Relaxed structures: Fm-3m ZrN(100) on Cmcm NbB(010)

1 cell of ZrN(100) on 1 of NbB(010), with [01-1] along [001]; the film is strained by +1.7% and −2.3% in the plane and +0.3% along its normal. The learned potential PET-MAD placed the film on the substrate, for up to three pairs of terminations. DFT then relaxed up to 6 Å on each side of the interface, with the rest of the substrate held and the rest of the film rigid, and the same atoms of each slab alone.

The interface (6 B, 6 N, 6 Nb and 6 Zr atoms), relaxed in r2SCAN+rVV10:
24
Lattice="3.1642 0 0 0 3.2922 0 0 0 38.4" pbc="T T F"
Nb 0.788 3.291 6.79
B 2.37 1.641 7.527
B 0.789 1.645 8.511
Nb 2.374 3.29 9.271
Nb 0.791 1.647 11.088
B 2.373 0 11.842
B 0.791 0 12.868
Nb 2.373 1.646 13.621
Nb 0.791 0 15.445
B 2.373 1.647 16.211
B 0.791 1.647 17.247
Nb 2.373 0.001 17.985
Zr 0.791 1.647 20.004
N 2.374 0.001 20.194
Zr 2.374 0.001 22.401
N 0.792 1.647 22.358
N 2.374 0.001 24.688
Zr 0.792 1.647 24.688
Zr 2.374 0.001 26.985
N 0.792 1.647 26.985
N 2.376 0 29.295
Zr 0.791 1.646 29.263
Zr 2.375 0.002 31.451
N 0.796 1.648 31.652

The strained slab of Fm-3m ZrN(100) alone (6 N and 6 Zr atoms), relaxed in r2SCAN+rVV10:
12
Lattice="3.1642 0 0 0 3.2922 0 0 0 25.6" pbc="T T F"
N 2.374 0.004 7.039
Zr 0.792 1.65 7.202
N 0.792 1.65 9.343
Zr 2.374 0.004 9.409
N 2.373 0.004 11.651
Zr 0.791 1.65 11.651
Zr 2.373 0.004 13.948
N 0.791 1.65 13.948
Zr 0.791 1.648 16.226
N 2.375 0.003 16.258
Zr 2.375 0.004 18.414
N 0.795 1.65 18.615
